Relaxed point defects in RuSSe (P213)

Each is one defect in a periodic cell, named by the atoms that it adds and removes. Nearby atoms may have rearranged, and its site needn't be the most stable one. Unless it was free, the lattice is the bulk crystal's, which may come from another functional.

Ru in place of one Se atom (Ru17S16Se15, charge +2), loosely relaxed in r2SCAN:
48
Lattice="5.8035 -5.8035 -5.8035 5.8035 5.8035 -5.8035 5.8035 -5.8035 5.8035" pbc="T T T"
Se 9.376 -2.217 -8.056
Se 8.039 -5.105 -6.484
Se 13.841 -5.123 -6.477
S 12.273 -2.225 -6.466
Se 8.035 0.701 -6.477
S 6.47 3.603 -6.448
Ru 8.665 -2.834 -5.793
Ru 11.575 -0.047 -5.85
S 9.395 -0.687 -5.164
S 9.38 -6.467 -5.137
S 15.207 -6.458 -5.148
Se 10.929 -3.59 -5.145
Se 5.153 2.21 -5.124
Se 6.489 -6.475 -3.57
Se 12.289 -6.491 -3.587
S 13.862 -3.587 -3.595
S 8.011 -3.54 -3.611
Se 6.458 -0.689 -3.587
Se 12.287 -0.682 -3.587
S 8.037 2.265 -3.564
Ru 14.555 -5.763 -2.957
Ru 8.776 -5.752 -2.926
Ru 5.815 -2.938 -2.852
Ru 8.796 -0.125 -2.908
Ru 5.838 2.858 -2.858
Ru 11.547 -2.911 -2.813
Ru 9.322 -2.336 -2.29
Se 9.388 -8.007 -2.221
S 10.947 -5.151 -2.21
S 5.143 -5.126 -2.24
Se 3.558 -2.213 -2.235
S 10.956 0.648 -2.222
S 5.15 0.68 -2.24
S 12.274 -8.03 -0.676
Se 8.032 -5.126 -0.675
S 6.457 -2.209 -0.679
Ru 11.576 -5.846 -0.051
Ru 8.73 -2.819 -0.058
Ru 8.667 -8.654 0.028
Ru 2.867 -2.844 0.038
Ru 5.777 -0.047 -0.048
Ru 11.583 -0.037 -0.042
Se 10.929 -9.383 0.672
S 9.376 -6.472 0.659
Se 5.135 -3.588 0.673
S 8.026 -3.59 2.247
Ru 8.75 -5.767 2.849
Ru 5.836 -2.946 2.94

Ru in place of one Se atom (Ru17S16Se15, charge +4), loosely relaxed in r2SCAN:
48
Lattice="5.8035 -5.8035 -5.8035 5.8035 5.8035 -5.8035 5.8035 -5.8035 5.8035" pbc="T T T"
Se 12.283 -0.688 -9.364
Ru 11.64 -2.947 -8.65
Se 9.373 -2.222 -8.056
Se 8.053 -5.113 -6.492
S 6.47 -2.22 -6.465
S 12.27 -2.226 -6.46
Se 8.035 0.704 -6.49
S 6.464 3.602 -6.45
Ru 11.57 -0.043 -5.847
Ru 8.661 -2.844 -5.702
S 9.411 -0.655 -5.178
S 9.389 -6.463 -5.141
Se 10.944 -3.601 -5.145
Se 5.144 2.221 -5.127
S 7.958 -3.623 -3.656
Se 12.297 -6.493 -3.588
S 13.877 -3.585 -3.591
Se 6.462 -0.671 -3.6
Se 12.279 -0.687 -3.577
S 8.039 2.272 -3.563
Ru 14.555 -5.762 -2.961
Ru 11.649 -8.746 -2.856
Ru 8.77 -5.687 -2.927
Ru 5.906 -2.942 -2.86
Ru 8.793 -0.123 -2.936
Ru 11.515 -2.928 -2.814
Ru 9.283 -2.36 -2.334
Se 9.384 -8.004 -2.223
S 10.966 -5.161 -2.2
S 5.157 -5.13 -2.235
Se 3.561 -2.222 -2.234
S 10.96 0.644 -2.22
S 5.15 0.677 -2.241
Se 8.021 -5.125 -0.66
Se 8.044 0.682 -0.683
S 6.441 -2.195 -0.65
Ru 11.573 -5.841 -0.056
Ru 8.714 -2.809 -0.102
Ru 8.667 -8.649 0.039
Ru 2.868 -2.843 0.038
Ru 5.779 -0.051 -0.048
Ru 11.592 -0.033 -0.038
S 9.401 -0.652 0.639
Se 10.917 -9.375 0.669
S 9.375 -6.466 0.663
Se 5.134 -3.587 0.679
S 8.03 -3.59 2.269
Ru 8.753 -5.766 2.853

Ru in place of one Se atom (Ru17S16Se15, charge -2), loosely relaxed in r2SCAN:
48
Lattice="5.8035 -5.8035 -5.8035 5.8035 5.8035 -5.8035 5.8035 -5.8035 5.8035" pbc="T T T"
Se 9.392 -2.21 -8.014
Se 8.021 -5.096 -6.489
S 6.481 -2.22 -6.475
S 12.289 -2.227 -6.484
Se 8.026 0.704 -6.497
Ru 11.574 -0.052 -5.855
Ru 8.677 -2.835 -5.777
S 9.378 -6.477 -5.128
Se 5.134 -3.598 -5.121
Se 10.921 -3.603 -5.122
S 9.388 -0.691 -5.122
Se 6.497 -6.49 -3.594
Se 12.298 -6.509 -3.59
S 13.864 -3.598 -3.602
Se 6.491 -0.703 -3.608
Se 12.29 -0.72 -3.597
S 8.023 2.242 -3.592
S 8.116 -3.502 -3.496
Ru 8.756 -5.764 -2.957
Ru 14.561 -5.763 -2.963
Ru 8.734 0.041 -2.995
Ru 11.645 -2.982 -2.876
Ru 5.839 2.859 -2.862
Ru 11.644 -8.761 -2.843
Ru 5.831 -2.941 -2.847
Se 9.386 -8.004 -2.232
S 5.134 -5.12 -2.235
S 10.926 -5.111 -2.231
Se 3.602 -2.199 -2.226
Ru 9.374 -2.218 -2.209
S 5.135 0.683 -2.239
S 10.92 0.661 -2.235
Se 8.016 -5.105 -0.701
S 6.488 -2.214 -0.687
S 12.269 -2.223 -0.684
Se 8.025 0.689 -0.704
Ru 11.57 -5.851 -0.052
Ru 5.77 -0.051 -0.05
Ru 11.562 -0.055 -0.054
Ru 8.683 -8.662 0.029
Ru 8.642 -2.869 0.036
Ru 2.861 -2.838 0.032
S 9.378 -0.688 0.65
S 9.375 -6.487 0.668
Se 5.119 -3.6 0.69
Se 10.911 -3.603 0.675
S 8.018 -3.602 2.249
Ru 8.739 -5.766 2.855

Ru in place of one Se atom (Ru17S16Se15, charge -4), loosely relaxed in r2SCAN:
48
Lattice="5.8035 -5.8035 -5.8035 5.8035 5.8035 -5.8035 5.8035 -5.8035 5.8035" pbc="T T T"
Se 9.411 -2.191 -7.998
Se 8.008 -5.078 -6.5
S 12.307 -2.211 -6.509
Se 8.013 0.713 -6.511
Ru 11.569 -0.05 -5.86
Ru 8.685 -2.835 -5.764
Se 5.115 -3.616 -5.098
Se 10.908 -3.622 -5.109
S 9.395 -0.695 -5.106
Se 6.516 -6.499 -3.615
Se 12.313 -6.531 -3.608
S 13.848 -3.618 -3.622
Se 6.508 -0.719 -3.625
Se 12.313 -0.733 -3.623
S 8.003 2.229 -3.61
S 8.122 -3.484 -3.492
Ru 14.562 -5.762 -2.961
Ru 8.731 0.05 -2.982
Ru 8.755 -5.752 -2.944
Ru 11.664 -2.987 -2.888
Ru 5.838 -2.939 -2.85
Ru 5.843 2.866 -2.873
Se 9.397 -7.994 -2.214
S 5.12 -5.105 -2.221
S 10.913 -5.096 -2.211
Se 3.617 -2.185 -2.2
Ru 9.402 -2.215 -2.214
S 5.116 0.701 -2.218
S 10.893 0.666 -2.223
S 12.301 -8.012 -0.695
Se 8.003 -5.089 -0.713
S 6.511 -2.205 -0.7
S 12.276 -2.218 -0.709
Se 8.002 0.701 -0.717
Ru 11.569 -5.852 -0.057
Ru 5.765 -0.052 -0.053
Ru 11.56 -0.059 -0.06
Ru 8.677 -8.667 0.031
Ru 8.632 -2.873 0.049
Ru 2.854 -2.84 0.038
S 9.389 -6.5 0.686
Se 5.1 -3.617 0.703
Se 10.898 -3.622 0.693
S 3.591 -0.689 0.69
S 9.384 -0.707 0.659
S 8.003 -3.61 2.24
Ru 8.742 -5.758 2.862
Ru 5.833 -2.964 2.95

Ru in place of one Se atom (Ru17S16Se15, charge +3, atomic moments summing to 1 μB), loosely relaxed in r2SCAN:
48
Lattice="5.8035 -5.8035 -5.8035 5.8035 5.8035 -5.8035 5.8035 -5.8035 5.8035" pbc="T T T"
Ru 11.639 -2.948 -8.657
Se 9.372 -2.221 -8.057
Se 8.047 -5.109 -6.489
S 6.471 -2.218 -6.471
S 12.272 -2.222 -6.466
Se 8.035 0.706 -6.484
S 6.469 3.602 -6.45
Ru 11.572 -0.043 -5.848
Ru 8.663 -2.839 -5.746
S 9.403 -0.668 -5.174
S 9.386 -6.461 -5.138
Se 10.939 -3.592 -5.147
Se 5.145 2.219 -5.127
Se 6.486 -6.482 -3.564
Se 12.292 -6.494 -3.585
S 7.986 -3.586 -3.631
S 13.867 -3.587 -3.594
Se 6.459 -0.679 -3.593
Se 12.284 -0.685 -3.583
S 8.035 2.269 -3.566
Ru 14.555 -5.762 -2.959
Ru 11.646 -8.751 -2.854
Ru 8.773 -5.726 -2.925
Ru 5.861 -2.939 -2.859
Ru 8.796 -0.131 -2.921
Ru 11.531 -2.918 -2.814
Ru 9.303 -2.35 -2.311
Se 9.386 -8.008 -2.224
S 10.956 -5.155 -2.207
S 5.15 -5.128 -2.237
Se 3.558 -2.22 -2.236
S 10.958 0.642 -2.219
S 5.15 0.678 -2.238
Se 8.028 -5.128 -0.668
S 6.441 -2.2 -0.663
Se 8.042 0.68 -0.68
Ru 11.578 -5.838 -0.052
Ru 8.715 -2.813 -0.079
Ru 8.665 -8.652 0.032
Ru 2.869 -2.84 0.038
Ru 5.781 -0.045 -0.045
Ru 11.588 -0.036 -0.038
S 9.403 -0.653 0.648
Se 10.923 -9.379 0.669
S 9.379 -6.469 0.659
Se 5.135 -3.587 0.68
S 8.029 -3.592 2.257
Ru 8.752 -5.769 2.848

Ru in place of one Se atom (Ru17S16Se15, charge +1, atomic moments summing to 1 μB), loosely relaxed in r2SCAN:
48
Lattice="5.8035 -5.8035 -5.8035 5.8035 5.8035 -5.8035 5.8035 -5.8035 5.8035" pbc="T T T"
Se 9.378 -2.218 -8.047
Se 8.036 -5.105 -6.485
Se 13.841 -5.117 -6.483
S 12.275 -2.226 -6.472
Se 8.035 0.7 -6.479
S 6.468 3.595 -6.454
Ru 11.575 -0.045 -5.852
Ru 8.664 -2.83 -5.791
S 9.388 -0.682 -5.152
S 15.198 -6.46 -5.145
Se 5.129 -3.584 -5.13
Se 10.927 -3.585 -5.145
Se 5.142 2.216 -5.137
Se 6.485 -6.484 -3.576
Se 12.283 -6.491 -3.583
S 8.052 -3.567 -3.586
S 13.863 -3.589 -3.593
Se 6.472 -0.694 -3.588
S 8.036 2.255 -3.565
Ru 14.554 -5.764 -2.956
Ru 8.762 -5.771 -2.939
Ru 5.819 -2.934 -2.852
Ru 8.778 -0.064 -2.922
Ru 5.837 2.854 -2.862
Ru 11.579 -2.918 -2.838
Ru 9.338 -2.33 -2.272
Se 9.388 -8.018 -2.223
S 5.143 -5.127 -2.241
S 10.938 -5.137 -2.219
Se 3.568 -2.215 -2.234
S 10.952 0.647 -2.227
S 5.15 0.677 -2.243
S 12.272 -8.028 -0.674
Se 8.028 -5.122 -0.68
S 6.462 -2.206 -0.681
Ru 11.576 -5.845 -0.05
Ru 8.669 -8.654 0.033
Ru 2.867 -2.843 0.038
Ru 8.695 -2.815 -0.026
Ru 5.776 -0.041 -0.048
Ru 11.581 -0.042 -0.043
S 9.377 -6.472 0.659
Se 5.132 -3.588 0.673
S 3.576 -0.668 0.666
Se 6.486 -6.485 2.216
S 8.029 -3.59 2.25
Ru 8.751 -5.767 2.85
Ru 5.836 -2.954 2.944

Ru in place of one Se atom (Ru17S16Se15, charge -1, atomic moments summing to 1 μB), loosely relaxed in r2SCAN:
48
Lattice="5.8035 -5.8035 -5.8035 5.8035 5.8035 -5.8035 5.8035 -5.8035 5.8035" pbc="T T T"
Se 9.384 -2.214 -8.026
Se 8.028 -5.105 -6.484
S 6.476 -2.226 -6.472
S 12.284 -2.228 -6.476
Se 8.03 0.7 -6.489
Ru 11.572 -0.05 -5.855
Ru 8.676 -2.836 -5.784
Se 5.135 -3.593 -5.125
Se 10.929 -3.596 -5.135
S 9.38 -0.686 -5.131
Se 6.489 -6.487 -3.587
Se 12.29 -6.498 -3.586
S 13.872 -3.599 -3.599
Se 6.484 -0.696 -3.597
Se 12.284 -0.698 -3.589
S 8.031 2.239 -3.579
S 8.097 -3.526 -3.535
Ru 14.559 -5.765 -2.96
Ru 8.732 0.029 -2.977
Ru 8.75 -5.766 -2.948
Ru 11.64 -2.958 -2.866
Ru 5.837 2.857 -2.862
Ru 5.828 -2.933 -2.846
Se 9.383 -8.009 -2.23
S 5.138 -5.124 -2.24
S 10.929 -5.114 -2.228
Ru 9.381 -2.276 -2.234
Se 3.586 -2.213 -2.232
S 5.142 0.681 -2.243
S 10.934 0.654 -2.238
Se 8.022 -5.109 -0.689
S 6.479 -2.21 -0.681
S 12.27 -2.221 -0.671
Se 8.032 0.687 -0.701
Ru 11.568 -5.851 -0.05
Ru 11.571 -0.053 -0.053
Ru 5.769 -0.046 -0.053
Ru 8.681 -8.659 0.033
Ru 2.863 -2.841 0.034
Ru 8.656 -2.849 0.032
S 9.373 -6.479 0.662
Se 5.124 -3.592 0.681
Se 10.922 -3.595 0.668
S 3.573 -0.672 0.672
S 9.38 -0.676 0.652
S 8.026 -3.594 2.256
Ru 8.742 -5.767 2.856
Ru 5.836 -2.955 2.955

Ru in place of one Se atom (Ru17S16Se15, charge -3, atomic moments summing to 0.9 μB), loosely relaxed in r2SCAN:
48
Lattice="5.8035 -5.8035 -5.8035 5.8035 5.8035 -5.8035 5.8035 -5.8035 5.8035" pbc="T T T"
Se 9.402 -2.203 -8.014
Se 8.013 -5.083 -6.501
S 12.3 -2.211 -6.504
Se 8.015 0.713 -6.508
Ru 11.575 -0.046 -5.858
Ru 8.684 -2.832 -5.777
Se 5.118 -3.605 -5.107
Se 10.912 -3.61 -5.113
S 9.399 -0.692 -5.116
Se 6.509 -6.5 -3.608
Se 12.309 -6.523 -3.604
S 13.849 -3.608 -3.614
Se 6.505 -0.714 -3.62
Se 12.311 -0.722 -3.616
S 8.01 2.227 -3.605
S 8.099 -3.524 -3.51
Ru 14.562 -5.763 -2.958
Ru 8.748 0.027 -2.976
Ru 8.754 -5.764 -2.948
Ru 11.644 -2.965 -2.874
Ru 5.842 2.862 -2.865
Ru 5.832 -2.939 -2.849
Se 9.399 -8 -2.213
S 5.123 -5.11 -2.222
S 10.916 -5.102 -2.212
Ru 9.37 -2.252 -2.214
Se 3.606 -2.195 -2.213
S 5.121 0.696 -2.22
S 10.904 0.669 -2.222
S 12.293 -8.011 -0.691
Se 8.009 -5.095 -0.705
S 6.499 -2.2 -0.695
S 12.276 -2.214 -0.695
Se 8.008 0.701 -0.715
Ru 11.574 -5.849 -0.053
Ru 11.564 -0.051 -0.053
Ru 8.675 -8.664 0.033
Ru 2.861 -2.84 0.032
Ru 8.65 -2.847 0.031
Ru 5.767 -0.048 -0.049
S 9.391 -6.496 0.68
Se 5.105 -3.613 0.703
Se 10.907 -3.618 0.692
S 3.587 -0.685 0.687
S 9.387 -0.685 0.659
S 8.002 -3.613 2.239
Ru 8.744 -5.766 2.857
Ru 5.839 -2.961 2.952

Ru in place of one S atom (Ru17S15Se16, charge +2), loosely relaxed in r2SCAN:
48
Lattice="5.8035 -5.8035 -5.8035 5.8035 5.8035 -5.8035 5.8035 -5.8035 5.8035" pbc="T T T"
Se 12.278 -0.683 -9.411
Se 9.406 -2.199 -8.055
S 10.93 0.655 -8.046
S 12.271 -2.237 -6.476
Se 8.024 0.686 -6.49
S 6.481 3.558 -6.468
Ru 11.567 -0.058 -5.873
Ru 14.465 -2.863 -5.754
Ru 8.61 -2.871 -5.714
S 9.374 -0.656 -5.165
Se 10.937 -3.608 -5.126
Se 5.131 2.199 -5.123
Se 12.282 -6.508 -3.596
S 13.859 -3.574 -3.57
Se 6.467 -0.68 -3.611
Se 12.288 -0.698 -3.598
S 8.036 2.217 -3.585
Ru 8.088 -3.461 -3.519
Ru 14.55 -5.745 -2.957
Ru 8.723 -5.648 -2.994
Ru 8.72 0.057 -2.977
Ru 5.889 -2.991 -2.893
Ru 11.694 -2.966 -2.863
Ru 5.856 2.844 -2.859
S 10.936 0.659 -2.261
Se 9.382 -8.051 -2.231
S 10.976 -5.146 -2.243
Se 3.559 -2.192 -2.209
Se 9.468 -2.184 -2.15
S 5.135 0.672 -2.241
S 12.248 -8.029 -0.688
Se 8.018 -5.107 -0.672
S 6.462 -2.233 -0.652
Se 2.198 0.672 -0.696
Se 8.018 0.682 -0.692
Ru 11.563 -5.871 -0.066
Ru 5.753 -0.057 -0.062
Ru 11.558 -0.068 -0.069
Ru 2.864 -2.854 0.057
Ru 8.672 -2.869 0.091
Se 10.918 -9.427 0.646
S 3.566 -0.673 0.643
S 9.369 -6.491 0.651
Se 5.128 -3.601 0.666
S 9.366 -0.68 0.663
S 8.05 -3.574 2.243
Ru 8.739 -5.743 2.844
Ru 5.85 -2.96 2.943

Ru in place of one S atom (Ru17S15Se16, charge +4), loosely relaxed in r2SCAN:
48
Lattice="5.8035 -5.8035 -5.8035 5.8035 5.8035 -5.8035 5.8035 -5.8035 5.8035" pbc="T T T"
Se 12.264 -0.731 -9.338
Se 9.365 -2.217 -8.059
S 10.914 0.652 -7.99
S 12.264 -2.231 -6.463
Se 8.019 0.698 -6.49
Ru 11.564 -0.056 -5.855
Ru 5.838 -5.78 -5.781
Ru 14.45 -2.847 -5.762
Ru 8.682 -2.796 -5.68
S 9.402 -0.626 -5.171
Se 10.96 -3.595 -5.127
Ru 7.554 -4.062 -4.052
Se 12.295 -6.512 -3.591
S 13.824 -3.579 -3.562
Se 6.48 -0.671 -3.596
Se 12.275 -0.712 -3.571
S 8.029 2.209 -3.583
Ru 14.553 -5.758 -2.952
Ru 8.722 0.015 -2.995
Ru 8.782 -5.689 -2.948
Ru 11.609 -2.992 -2.878
Ru 5.909 -2.943 -2.809
Ru 5.834 2.826 -2.843
Se 9.167 -2.412 -2.435
Se 9.365 -8.065 -2.242
S 10.985 -5.156 -2.216
Se 3.542 -2.225 -2.23
S 10.945 0.64 -2.241
S 5.143 0.665 -2.243
S 12.245 -7.986 -0.696
S 12.247 -2.231 -0.666
Se 2.273 0.676 -0.723
Se 8.04 0.677 -0.703
Se 8.023 -5.114 -0.649
S 6.431 -2.201 -0.621
Ru 11.565 -5.855 -0.063
Ru 5.765 -0.056 -0.053
Ru 8.628 -2.876 0.03
Ru 2.854 -2.848 0.046
S 3.612 -0.696 0.64
S 9.358 -0.682 0.637
Se 10.88 -9.354 0.66
S 9.365 -6.482 0.651
Se 5.113 -3.601 0.685
Se 10.907 -3.582 0.665
S 8.033 -3.572 2.217
Ru 8.761 -5.762 2.838
Ru 5.847 -2.958 2.949

Ru in place of one S atom (Ru17S15Se16, charge -2), loosely relaxed in r2SCAN:
48
Lattice="5.8035 -5.8035 -5.8035 5.8035 5.8035 -5.8035 5.8035 -5.8035 5.8035" pbc="T T T"
Se 12.3 -0.704 -9.412
Se 9.403 -2.193 -8.069
S 10.911 0.684 -8.038
S 12.266 -2.242 -6.501
Se 8.009 0.692 -6.506
Ru 11.549 -0.062 -5.872
Ru 14.455 -2.885 -5.762
Ru 8.669 -2.818 -5.812
Ru 8.632 2.943 -5.759
Se 10.889 -3.616 -5.126
S 9.376 -0.69 -5.148
Se 12.282 -6.525 -3.602
Ru 7.977 -3.629 -3.645
S 13.801 -3.599 -3.583
Se 6.483 -0.734 -3.602
Se 12.274 -0.72 -3.608
S 8.027 2.197 -3.58
Ru 14.541 -5.757 -2.972
Ru 8.731 0.047 -2.965
Ru 8.784 -5.806 -2.934
Ru 11.652 -2.982 -2.88
Ru 5.841 2.841 -2.886
Ru 5.777 -2.939 -2.818
Se 9.322 -2.28 -2.288
S 5.111 0.671 -2.251
Se 9.388 -8.057 -2.21
S 10.933 -5.151 -2.235
Se 3.531 -2.189 -2.206
S 10.912 0.651 -2.249
S 12.274 -8.029 -0.693
Se 8.008 -5.11 -0.718
S 6.448 -2.232 -0.679
S 12.254 -2.24 -0.691
Se 2.201 0.698 -0.698
Se 8.01 0.676 -0.711
Ru 11.557 -5.869 -0.07
Ru 5.747 -0.065 -0.062
Ru 11.558 -0.063 -0.063
Ru 8.642 -2.881 0.054
Se 10.906 -9.421 0.684
S 9.359 -6.507 0.659
Se 5.099 -3.612 0.678
Se 10.907 -3.613 0.664
S 3.566 -0.696 0.667
S 9.362 -0.705 0.652
S 8.017 -3.587 2.196
Ru 8.711 -5.758 2.845
Ru 5.833 -2.98 2.941

Ru in place of one S atom (Ru17S15Se16, charge -4), loosely relaxed in r2SCAN:
48
Lattice="5.8035 -5.8035 -5.8035 5.8035 5.8035 -5.8035 5.8035 -5.8035 5.8035" pbc="T T T"
Se 9.437 -2.168 -8.055
Se 8.011 -5.07 -6.503
S 12.299 -2.21 -6.512
Se 8.014 0.717 -6.511
Ru 11.567 -0.049 -5.856
Ru 8.696 -2.805 -5.818
Se 5.113 -3.616 -5.088
Se 10.888 -3.615 -5.097
S 9.403 -0.687 -5.126
Se 6.544 -6.503 -3.617
Se 12.318 -6.525 -3.612
Ru 7.969 -3.617 -3.637
S 13.803 -3.593 -3.592
Se 6.515 -0.728 -3.613
Se 12.308 -0.719 -3.614
S 8.034 2.204 -3.58
Ru 14.555 -5.746 -2.967
Ru 8.748 0.052 -2.957
Ru 8.799 -5.805 -2.925
Ru 11.665 -2.96 -2.868
Ru 5.862 2.86 -2.877
Ru 5.788 -2.918 -2.805
Se 9.328 -2.275 -2.288
Se 9.427 -8.034 -2.181
S 5.101 -5.088 -2.199
S 10.931 -5.114 -2.207
Se 3.564 -2.154 -2.169
S 5.111 0.707 -2.219
S 10.912 0.679 -2.217
S 12.307 -8.004 -0.708
Se 8.014 -5.089 -0.726
S 6.49 -2.202 -0.686
S 12.291 -2.208 -0.706
Se 8.008 0.706 -0.712
Ru 11.577 -5.861 -0.057
Ru 11.575 -0.045 -0.053
Ru 5.77 -0.053 -0.049
Ru 8.673 -8.674 0.051
Ru 8.659 -2.868 0.051
Ru 2.854 -2.846 0.06
S 9.389 -6.503 0.681
Se 5.096 -3.617 0.71
Se 10.907 -3.622 0.694
S 3.608 -0.7 0.693
S 9.393 -0.705 0.673
S 8.024 -3.589 2.189
Ru 8.728 -5.747 2.853
Ru 5.851 -2.965 2.953

Ru in place of one S atom (Ru17S15Se16, charge +1, atomic moments summing to 1 μB), loosely relaxed in r2SCAN:
48
Lattice="5.8035 -5.8035 -5.8035 5.8035 5.8035 -5.8035 5.8035 -5.8035 5.8035" pbc="T T T"
Se 12.284 -0.681 -9.408
Se 9.404 -2.196 -8.061
S 10.926 0.656 -8.043
S 12.273 -2.237 -6.478
Se 8.024 0.686 -6.49
S 6.477 3.563 -6.47
Ru 11.567 -0.058 -5.87
Ru 14.464 -2.863 -5.754
Ru 8.642 -2.874 -5.739
S 9.379 -0.659 -5.159
Se 10.934 -3.613 -5.123
Se 5.132 2.2 -5.126
Se 12.282 -6.506 -3.593
S 13.852 -3.573 -3.571
Se 6.477 -0.693 -3.602
Se 12.288 -0.698 -3.597
S 8.037 2.226 -3.579
Ru 8.063 -3.461 -3.542
Ru 8.741 -5.699 -2.981
Ru 14.551 -5.745 -2.96
Ru 8.736 0.073 -2.964
Ru 5.854 -2.987 -2.865
Ru 11.691 -2.972 -2.862
Ru 5.855 2.849 -2.863
Se 9.384 -8.045 -2.229
S 10.963 -5.142 -2.242
Se 3.553 -2.188 -2.207
Se 9.44 -2.174 -2.182
S 5.139 0.672 -2.245
S 12.255 -8.036 -0.677
Se 8.024 -5.109 -0.685
S 6.463 -2.237 -0.651
Se 2.206 0.675 -0.698
Se 8.021 0.686 -0.69
Ru 11.565 -5.87 -0.063
Ru 5.757 -0.061 -0.061
Ru 11.562 -0.06 -0.067
Ru 2.859 -2.852 0.054
Ru 8.672 -2.873 0.084
Se 10.92 -9.419 0.652
S 9.369 -6.49 0.652
Se 5.125 -3.601 0.671
S 3.569 -0.677 0.652
S 9.37 -0.682 0.661
S 8.048 -3.573 2.233
Ru 8.738 -5.742 2.844
Ru 5.85 -2.958 2.944
S 5.137 -5.138 3.548

Ru in place of one S atom (Ru17S15Se16, charge +3, atomic moments summing to 1 μB), loosely relaxed in r2SCAN:
48
Lattice="5.8035 -5.8035 -5.8035 5.8035 5.8035 -5.8035 5.8035 -5.8035 5.8035" pbc="T T T"
Se 12.272 -0.711 -9.357
Se 9.373 -2.209 -8.067
S 10.914 0.653 -8.003
S 12.266 -2.236 -6.468
Se 8.018 0.697 -6.49
Ru 11.561 -0.059 -5.857
Ru 14.455 -2.854 -5.762
Ru 8.682 -2.801 -5.706
S 9.393 -0.634 -5.163
Se 10.95 -3.601 -5.131
Ru 7.643 -3.964 -3.96
Se 12.29 -6.514 -3.595
S 13.823 -3.579 -3.564
Se 6.474 -0.675 -3.596
Se 12.271 -0.714 -3.576
S 8.031 2.205 -3.579
Ru 14.547 -5.759 -2.956
Ru 8.722 0.017 -2.991
Ru 8.786 -5.704 -2.942
Ru 11.61 -2.995 -2.881
Ru 5.837 2.832 -2.851
Ru 5.881 -2.94 -2.816
Se 9.192 -2.397 -2.409
Se 9.367 -8.072 -2.237
S 10.982 -5.155 -2.221
Se 3.534 -2.214 -2.221
S 10.938 0.639 -2.248
S 5.138 0.669 -2.245
S 12.247 -7.994 -0.695
Se 8.019 -5.116 -0.655
S 12.247 -2.234 -0.666
Se 2.255 0.68 -0.704
Se 8.036 0.675 -0.702
S 6.439 -2.212 -0.632
Ru 11.563 -5.855 -0.062
Ru 5.764 -0.06 -0.057
Ru 2.852 -2.852 0.047
Ru 8.63 -2.878 0.025
Ru 11.61 -0.009 -0.011
S 3.603 -0.694 0.644
S 9.357 -0.683 0.637
Se 10.9 -9.371 0.661
S 9.361 -6.486 0.655
Se 5.113 -3.604 0.681
Se 10.909 -3.587 0.665
S 8.033 -3.573 2.218
Ru 8.748 -5.759 2.84
Ru 5.844 -2.962 2.947

Ru in place of one S atom (Ru17S15Se16, charge -1, atomic moments summing to 1 μB), loosely relaxed in r2SCAN:
48
Lattice="5.8035 -5.8035 -5.8035 5.8035 5.8035 -5.8035 5.8035 -5.8035 5.8035" pbc="T T T"
Se 12.288 -0.7 -9.41
Se 9.394 -2.202 -8.075
S 10.916 0.659 -8.05
S 12.261 -2.248 -6.496
Se 8.009 0.683 -6.503
Ru 11.553 -0.067 -5.875
Ru 14.448 -2.882 -5.762
Ru 8.654 -2.842 -5.8
Ru 8.633 2.941 -5.76
S 9.372 -0.683 -5.155
Se 10.896 -3.623 -5.13
Se 12.277 -6.524 -3.601
Ru 7.984 -3.552 -3.597
S 13.813 -3.588 -3.58
Se 6.479 -0.728 -3.607
Se 12.275 -0.715 -3.608
S 8.024 2.203 -3.583
Ru 14.54 -5.757 -2.974
Ru 8.739 0.055 -2.966
Ru 8.779 -5.792 -2.943
Ru 11.657 -2.986 -2.879
Ru 5.839 2.838 -2.883
Ru 5.786 -2.963 -2.845
S 5.115 0.662 -2.252
S 10.919 0.652 -2.254
Se 9.38 -8.054 -2.222
S 10.936 -5.154 -2.241
Se 3.522 -2.193 -2.208
Se 9.358 -2.237 -2.249
S 12.262 -8.039 -0.688
Se 8.014 -5.117 -0.712
S 6.442 -2.24 -0.669
S 12.255 -2.245 -0.685
Se 2.199 0.687 -0.699
Se 8.007 0.673 -0.707
Ru 11.558 -5.876 -0.072
Ru 5.744 -0.071 -0.063
Ru 11.553 -0.065 -0.066
Ru 8.647 -2.882 0.061
S 9.359 -0.698 0.65
Se 10.901 -9.425 0.664
S 9.357 -6.505 0.652
Se 5.1 -3.613 0.671
Se 10.91 -3.615 0.663
S 3.557 -0.694 0.665
S 8.026 -3.587 2.204
Ru 8.715 -5.756 2.841
Ru 5.835 -2.979 2.938

Ru in place of one S atom (Ru17S15Se16, charge -3, atomic moments summing to 0.9 μB), loosely relaxed in r2SCAN:
48
Lattice="5.8035 -5.8035 -5.8035 5.8035 5.8035 -5.8035 5.8035 -5.8035 5.8035" pbc="T T T"
Se 9.433 -2.168 -8.054
Se 8.011 -5.089 -6.502
S 12.295 -2.214 -6.508
Se 8.014 0.712 -6.506
Ru 11.565 -0.05 -5.859
Ru 14.474 -2.874 -5.754
Ru 8.682 -2.822 -5.803
Se 5.114 -3.613 -5.098
Se 10.897 -3.612 -5.105
S 9.398 -0.685 -5.132
Se 6.53 -6.503 -3.613
Se 12.31 -6.521 -3.609
Ru 8.008 -3.595 -3.63
S 13.813 -3.589 -3.585
Se 6.509 -0.727 -3.609
Se 12.304 -0.714 -3.61
S 8.033 2.207 -3.584
Ru 14.554 -5.742 -2.963
Ru 8.745 0.06 -2.958
Ru 8.789 -5.784 -2.93
Ru 11.672 -2.963 -2.868
Ru 5.857 2.858 -2.876
Ru 5.798 -2.928 -2.811
Se 9.357 -2.25 -2.269
Se 9.418 -8.034 -2.189
S 5.108 -5.097 -2.208
S 10.94 -5.123 -2.212
Se 3.56 -2.165 -2.185
S 5.115 0.699 -2.225
S 10.915 0.676 -2.224
S 12.296 -8.005 -0.702
Se 8.013 -5.092 -0.716
S 6.479 -2.21 -0.679
S 12.286 -2.22 -0.693
Se 8.013 0.7 -0.711
Ru 11.571 -5.858 -0.058
Ru 5.765 -0.052 -0.052
Ru 11.573 -0.051 -0.054
Ru 8.657 -2.868 0.06
Ru 2.853 -2.847 0.051
S 9.385 -6.503 0.677
Se 5.104 -3.614 0.703
Se 10.914 -3.615 0.689
S 3.599 -0.694 0.687
S 9.388 -0.7 0.672
S 8.028 -3.579 2.201
Ru 8.728 -5.744 2.851
Ru 5.851 -2.965 2.949
